Relaxed structures: P63mc PbI2(0001) [4H polytype] on I4/mmm Nd2O2Te(103)

6 cells of PbI2(0001) on 3 of Nd2O2Te(103), with [1-210] along [3-1-1]; the film is strained by +1.3% and −2.4% in the plane and +0.5% along its normal. The learned potential PET-MAD placed the film on the substrate, for up to three pairs of terminations. DFT then relaxed up to 6 Å on each side of the interface, with the rest of the substrate held and the rest of the film rigid, and the same atoms of each slab alone.

The interface (48 I, 42 Nd, 42 O, 24 Pb and 21 Te atoms), relaxed in r2SCAN+rVV10:
177
Lattice="2.0228 8.8423 0 -12.1368 0 0 0 0 60.48" pbc="T T F"
O -10.112 3.983 6.67
O -6.066 3.983 6.67
O -2.021 3.983 6.67
Nd -10.116 1.726 7.384
Nd -6.07 1.726 7.384
Nd -2.024 1.726 7.384
Nd -8.095 4.866 7.391
Nd -4.05 4.866 7.391
Nd -0.004 4.866 7.391
Te -10.12 7.786 7.367
Te -6.074 7.786 7.367
Te -2.028 7.786 7.367
O -8.091 2.642 8.146
O -4.046 2.642 8.146
O 0 2.642 8.146
O -10.113 1.303 9.658
O -6.067 1.303 9.658
O -2.022 1.303 9.658
Nd -8.093 7.848 10.286
Nd -4.047 7.848 10.286
Nd -0.002 7.848 10.286
Te -10.113 5.015 10.353
Te -6.068 5.015 10.353
Te -2.022 5.015 10.353
Nd -8.091 2.17 10.506
Nd -4.046 2.17 10.506
Nd 0 2.17 10.506
O -10.114 8.751 11.142
O -6.068 8.751 11.142
O -2.023 8.751 11.142
O -8.091 7.379 12.661
O -4.046 7.379 12.661
O 0 7.379 12.661
Nd -8.091 5.143 13.333
Nd -4.046 5.143 13.333
Nd 0 5.143 13.333
Te -10.114 2.264 13.397
Te -6.068 2.264 13.397
Te -2.023 2.264 13.397
Nd -10.114 8.226 13.461
Nd -6.068 8.226 13.461
Nd -2.023 8.226 13.461
O -10.114 5.99 14.132
O -6.068 5.99 14.132
O -2.023 5.99 14.132
O -8.091 4.602 15.604
O -4.046 4.602 15.604
O 0 4.602 15.604
Nd -8.091 2.367 16.275
Nd -4.046 2.367 16.275
Nd 0 2.367 16.275
Te -8.091 8.329 16.339
Te -4.046 8.329 16.339
Te 0 8.329 16.339
Nd -10.114 5.45 16.403
Nd -6.068 5.45 16.403
Nd -2.023 5.45 16.403
O -10.114 3.214 17.075
O -6.068 3.214 17.075
O -2.023 3.214 17.075
O -8.091 1.826 18.546
O -4.046 1.826 18.546
O 0 1.826 18.546
Nd -10.114 8.432 19.218
Nd -6.068 8.432 19.218
Nd -2.023 8.432 19.218
Nd -10.114 2.673 19.346
Nd -6.068 2.673 19.346
Nd -2.023 2.673 19.346
Te -8.091 5.553 19.282
Te -4.046 5.553 19.282
Te 0 5.553 19.282
O -10.114 0.438 20.017
O -6.068 0.438 20.017
O -2.023 0.438 20.017
O -10.118 7.882 21.483
O -6.074 7.882 21.481
O -2.026 7.881 21.481
Nd -10.117 5.649 22.116
Nd -6.074 5.65 22.122
Nd -2.03 5.651 22.126
Te -8.088 2.785 22.253
Te -4.038 2.786 22.263
Te 0.001 2.776 22.268
Nd -8.095 8.743 22.314
Nd -4.052 8.743 22.313
Nd -0.005 8.742 22.314
O -8.098 6.476 22.927
O -4.053 6.476 22.926
O -0.005 6.471 22.93
O -10.114 5.141 24.421
O -6.075 5.148 24.433
O -2.025 5.152 24.444
Nd -10.111 2.937 25.133
Nd -6.071 2.941 25.144
Nd -2.03 2.955 25.148
Te -2.076 8.83 25.14
Nd -8.101 6.006 25.161
Nd -4.058 6.014 25.165
Nd 0.008 6.01 25.159
Te -6.113 8.834 25.159
Te 1.971 8.801 25.182
O -8.095 3.777 25.87
O -4.05 3.793 25.881
O 0.017 3.782 25.865
I -10.482 1.03 28.59
I -6.1 2.358 28.637
I -9.554 5.447 28.583
I -5.096 6.731 28.563
I -1.74 3.926 28.724
I -0.63 8.264 28.669
Pb -0.89 1.397 30.542
Pb -8.722 2.874 30.468
Pb -4.347 4.309 30.534
Pb -7.687 7.329 30.499
Pb -3.238 8.706 30.48
Pb 0.076 5.859 30.638
I -7.9 0.399 32.348
I -3.555 1.763 32.405
I -6.939 4.873 32.401
I -2.548 6.246 32.45
I -11.242 3.296 32.455
I -10.194 7.762 32.452
I -10.494 0.787 35.734
I -6.111 2.261 35.734
I -1.728 3.735 35.734
I -9.482 5.208 35.734
I -5.1 6.682 35.734
I -0.717 8.156 35.734
Pb -7.906 0.329 37.629
Pb -3.523 1.803 37.629
Pb -11.277 3.277 37.629
Pb -6.894 4.75 37.629
Pb -2.512 6.224 37.629
Pb -10.266 7.698 37.629
I -0.938 1.339 39.526
I -8.692 2.813 39.526
I -4.309 4.286 39.526
I 0.074 5.76 39.526
I -7.68 7.234 39.526
I -3.298 8.707 39.526
I -10.494 0.866 42.831
I -6.111 2.339 42.831
I -1.728 3.813 42.831
I -9.483 5.287 42.831
I -5.1 6.76 42.831
I -0.717 8.234 42.831
Pb -0.945 1.323 44.726
Pb -8.699 2.797 44.726
Pb -4.316 4.271 44.726
Pb 0.066 5.745 44.726
Pb -7.688 7.218 44.726
Pb -3.305 8.692 44.726
I -7.91 0.313 46.625
I -3.528 1.786 46.625
I -11.282 3.26 46.625
I -6.899 4.734 46.625
I -2.516 6.208 46.625
I -10.27 7.681 46.625
I -10.499 0.742 49.959
I -6.116 2.216 49.959
I -1.734 3.689 49.959
I -9.488 5.163 49.959
I -5.105 6.637 49.959
I -0.722 8.111 49.959
Pb -7.914 0.292 51.849
Pb -3.531 1.766 51.849
Pb -11.285 3.239 51.849
Pb -6.902 4.713 51.849
Pb -2.52 6.187 51.849
Pb -10.274 7.66 51.849
I -0.942 1.313 53.747
I -8.695 2.787 53.747
I -4.313 4.261 53.747
I 0.07 5.735 53.747
I -7.684 7.208 53.747
I -3.301 8.682 53.747

The strained slab of P63mc PbI2(0001) [4H polytype] alone (48 I and 24 Pb atoms), relaxed in r2SCAN+rVV10:
72
Lattice="2.0228 8.8423 0 -12.1368 0 0 0 0 38.4" pbc="T T F"
I -10.512 0.918 6.633
I -6.129 2.394 6.631
I -1.744 3.865 6.631
I -9.499 5.341 6.63
I -5.115 6.816 6.631
I -0.733 8.288 6.633
Pb -0.959 1.372 8.529
Pb -8.714 2.846 8.53
Pb -4.331 4.32 8.528
Pb 0.052 5.793 8.529
Pb -7.704 7.265 8.53
Pb -3.321 8.741 8.53
I -7.934 0.349 10.422
I -3.548 1.825 10.421
I -11.303 3.299 10.424
I -6.919 4.771 10.421
I -2.535 6.244 10.421
I -10.294 7.72 10.422
I -10.521 0.771 13.757
I -6.138 2.245 13.757
I -1.755 3.719 13.757
I -9.509 5.192 13.757
I -5.126 6.666 13.757
I -0.744 8.14 13.757
Pb -7.933 0.313 15.652
Pb -3.55 1.787 15.652
Pb -11.304 3.261 15.652
Pb -6.921 4.735 15.652
Pb -2.539 6.208 15.652
Pb -10.293 7.682 15.652
I -0.965 1.323 17.549
I -8.719 2.797 17.549
I -4.336 4.27 17.549
I 0.047 5.744 17.549
I -7.707 7.218 17.549
I -3.324 8.692 17.549
I -10.521 0.85 20.854
I -6.138 2.323 20.854
I -1.755 3.797 20.854
I -9.509 5.271 20.854
I -5.127 6.745 20.854
I -0.744 8.218 20.854
Pb -0.972 1.308 22.749
Pb -8.726 2.781 22.749
Pb -4.343 4.255 22.749
Pb 0.039 5.729 22.749
Pb -7.715 7.202 22.749
Pb -3.332 8.676 22.749
I -7.937 0.297 24.648
I -3.555 1.771 24.648
I -11.309 3.244 24.648
I -6.926 4.718 24.648
I -2.543 6.192 24.648
I -10.297 7.665 24.648
I -10.526 0.726 27.982
I -6.143 2.2 27.982
I -1.76 3.674 27.982
I -9.514 5.147 27.982
I -5.132 6.621 27.982
I -0.749 8.095 27.982
Pb -7.941 0.276 29.872
Pb -3.558 1.75 29.872
Pb -11.312 3.223 29.872
Pb -6.929 4.697 29.872
Pb -2.546 6.171 29.872
Pb -10.3 7.644 29.872
I -0.968 1.298 31.77
I -8.722 2.771 31.77
I -4.34 4.245 31.77
I 0.043 5.719 31.77
I -7.711 7.192 31.77
I -3.328 8.666 31.77
